Relaxed structures: I41/amd Sn(101) on Cmc21 WP2(010)

5 cells of Sn(101) on 6 of WP2(010), with [10-1] along [100]; the film is strained by +2.2% and −4.6% in the plane and +2.3% along its normal. The learned potential PET-MAD placed the film on the substrate, for up to three pairs of terminations. DFT then relaxed up to 6 Å on each side of the interface, with the rest of the substrate held and the rest of the film rigid, and the same atoms of each slab alone.

The interface (P72Sn50W36), relaxed in r2SCAN+rVV10:
158
Lattice="-6.3431 0 0 -3.1716 -14.9167 0 0 0 43.2" pbc="T T F"
P -7.925 -11.128 6.981
P -4.753 -11.128 6.981
P -4.753 -6.155 6.981
P -1.582 -6.155 6.981
P -4.753 -1.183 6.981
P -1.582 -1.183 6.981
P -7.925 -14.352 8.349
P -4.753 -14.352 8.349
P -7.925 -9.38 8.349
P -4.753 -9.38 8.349
P -4.753 -4.407 8.349
P -1.582 -4.407 8.349
W -6.339 -12.416 8.389
W -3.168 -12.416 8.389
W -6.339 -7.444 8.389
W -3.168 -7.444 8.389
W -6.339 -2.472 8.389
W -3.168 -2.472 8.389
P -7.925 -11.834 10.124
P -4.753 -11.834 10.124
P -4.753 -6.862 10.124
P -1.582 -6.862 10.124
P -4.753 -1.89 10.124
P -1.582 -1.89 10.124
W -6.34 -9.945 10.287
W -3.168 -9.945 10.287
W -6.34 -4.973 10.287
W -3.168 -4.973 10.287
W -6.34 -0.001 10.287
W -3.168 -0.001 10.287
P -7.926 -13.458 11.522
P -4.755 -13.458 11.522
P -7.926 -8.486 11.522
P -4.755 -8.486 11.522
P -4.755 -3.514 11.522
P -1.583 -3.514 11.522
P -6.343 -10.936 12.614
P -3.172 -10.936 12.614
P -6.343 -5.964 12.614
P -3.172 -5.964 12.614
P -6.343 -0.991 12.614
P -3.172 -0.991 12.614
W -7.929 -12.434 13.812
W -4.757 -12.434 13.812
W -7.929 -7.462 13.812
W -4.757 -7.462 13.812
W -4.757 -2.49 13.812
W -1.586 -2.49 13.812
P -6.343 -14.334 14.077
P -3.172 -14.334 14.077
P -6.343 -9.362 14.077
P -3.172 -9.362 14.077
P -6.343 -4.39 14.077
P -3.172 -4.39 14.077
P -6.343 -11.848 15.627
P -3.172 -11.848 15.627
P -6.343 -6.876 15.627
P -3.172 -6.876 15.627
P -6.343 -1.903 15.627
P -3.172 -1.903 15.627
W -7.929 -9.948 15.892
W -4.757 -9.948 15.892
W -4.757 -4.976 15.892
W -1.586 -4.976 15.892
W -4.757 -0.004 15.892
W -1.586 -0.004 15.892
P -6.343 -13.422 17.09
P -3.172 -13.422 17.09
P -6.343 -8.45 17.09
P -3.172 -8.45 17.09
P -6.343 -3.478 17.09
P -3.172 -3.478 17.09
P -7.93 -10.962 18.169
P -4.758 -10.961 18.169
P -4.757 -5.977 18.185
P -1.586 -5.978 18.186
P -4.759 -1.009 18.185
P -1.588 -1.009 18.185
W -6.343 -12.449 19.393
W -3.172 -12.448 19.392
W -6.342 -7.469 19.399
W -3.17 -7.469 19.399
W -6.344 -2.484 19.412
W -3.172 -2.482 19.413
P -7.931 -14.334 19.631
P -4.759 -14.334 19.631
P -7.928 -9.377 19.611
P -4.753 -9.376 19.611
P -4.754 -4.388 19.636
P -1.585 -4.389 19.636
P -7.925 -11.9 21.241
P -4.755 -11.896 21.243
P -4.756 -6.894 21.257
P -1.583 -6.901 21.262
P -4.762 -1.844 21.276
P -1.587 -1.847 21.281
W -6.345 -14.889 21.433
W -3.175 -14.888 21.427
W -6.341 -10.007 21.371
W -3.167 -10.005 21.378
W -6.342 -5.004 21.419
W -3.168 -5.002 21.422
P -7.919 -8.61 22.576
P -4.755 -8.605 22.562
P -4.757 -3.553 22.566
P -1.578 -3.556 22.576
P -7.937 -13.466 22.725
P -4.764 -13.464 22.726
Sn -6.324 -11.109 24.172
Sn -3.156 -11.101 24.194
Sn -6.343 -5.759 24.361
Sn -3.168 -5.753 24.358
Sn -6.351 -0.415 24.377
Sn -3.186 -0.449 24.367
Sn -4.799 -8.362 25.109
Sn -4.794 -3.025 25.078
Sn -1.653 -3.01 25.107
Sn -8.031 -8.383 25.153
Sn -3.223 -11.636 27.269
Sn -6.383 -14.696 27.384
Sn -6.394 -11.701 27.403
Sn -3.234 -14.626 27.478
Sn -6.493 -5.708 27.703
Sn -3.205 -5.705 27.656
Sn -6.564 -2.684 27.848
Sn -6.545 -8.742 27.862
Sn -3.561 -2.701 28.046
Sn -3.548 -8.733 28.061
Sn -8.08 -14.659 30.367
Sn -4.908 -11.676 30.367
Sn -8.08 -8.693 30.367
Sn -4.908 -5.709 30.367
Sn -1.737 -2.726 30.367
Sn -5.097 -14.66 30.85
Sn -8.269 -11.676 30.85
Sn -5.097 -8.693 30.85
Sn -1.926 -5.71 30.85
Sn -5.097 -2.726 30.85
Sn -3.314 -14.664 33.409
Sn -6.486 -11.681 33.409
Sn -3.314 -8.698 33.409
Sn -6.486 -5.714 33.409
Sn -3.314 -2.731 33.409
Sn -6.624 -14.663 33.576
Sn -3.452 -11.68 33.576
Sn -6.624 -8.696 33.576
Sn -3.452 -5.713 33.576
Sn -6.624 -2.73 33.576
Sn -4.908 -14.658 36.12
Sn -8.079 -11.674 36.12
Sn -4.908 -8.691 36.12
Sn -1.736 -5.707 36.12
Sn -4.908 -2.724 36.12
Sn -8.108 -14.656 36.316
Sn -4.937 -11.673 36.316
Sn -8.108 -8.69 36.316
Sn -4.937 -5.706 36.316
Sn -1.765 -2.723 36.316

The strained slab of I41/amd Sn(101) alone (Sn50), relaxed in r2SCAN+rVV10:
50
Lattice="-6.3431 0 0 -3.1716 -14.9167 0 0 0 25.6" pbc="T T F"
Sn -4.954 -14.645 7.138
Sn -8.125 -11.661 7.138
Sn -4.954 -8.678 7.138
Sn -1.782 -5.694 7.138
Sn -4.954 -2.711 7.138
Sn -8.157 -14.642 7.191
Sn -4.986 -11.659 7.191
Sn -8.157 -8.675 7.191
Sn -4.986 -5.692 7.191
Sn -1.814 -2.709 7.191
Sn -6.523 -14.648 9.844
Sn -3.351 -11.664 9.844
Sn -6.523 -8.681 9.844
Sn -3.351 -5.698 9.844
Sn -6.523 -2.714 9.844
Sn -3.442 -14.646 10.021
Sn -6.614 -11.663 10.021
Sn -3.442 -8.679 10.021
Sn -6.614 -5.696 10.021
Sn -3.442 -2.712 10.021
Sn -8.024 -14.643 12.552
Sn -4.852 -11.66 12.552
Sn -8.024 -8.676 12.552
Sn -4.852 -5.693 12.552
Sn -1.681 -2.71 12.552
Sn -5.041 -14.643 13.036
Sn -8.213 -11.66 13.036
Sn -5.041 -8.677 13.036
Sn -1.87 -5.694 13.036
Sn -5.041 -2.71 13.036
Sn -3.259 -14.648 15.595
Sn -6.43 -11.665 15.595
Sn -3.258 -8.682 15.595
Sn -6.43 -5.698 15.595
Sn -3.259 -2.715 15.595
Sn -6.568 -14.647 15.761
Sn -3.396 -11.663 15.761
Sn -6.568 -8.68 15.761
Sn -3.396 -5.697 15.761
Sn -6.568 -2.713 15.761
Sn -4.852 -14.641 18.305
Sn -8.024 -11.658 18.305
Sn -4.852 -8.675 18.305
Sn -1.68 -5.691 18.305
Sn -4.852 -2.708 18.305
Sn -8.052 -14.64 18.502
Sn -4.881 -11.657 18.502
Sn -8.052 -8.674 18.502
Sn -4.881 -5.69 18.502
Sn -1.709 -2.707 18.502
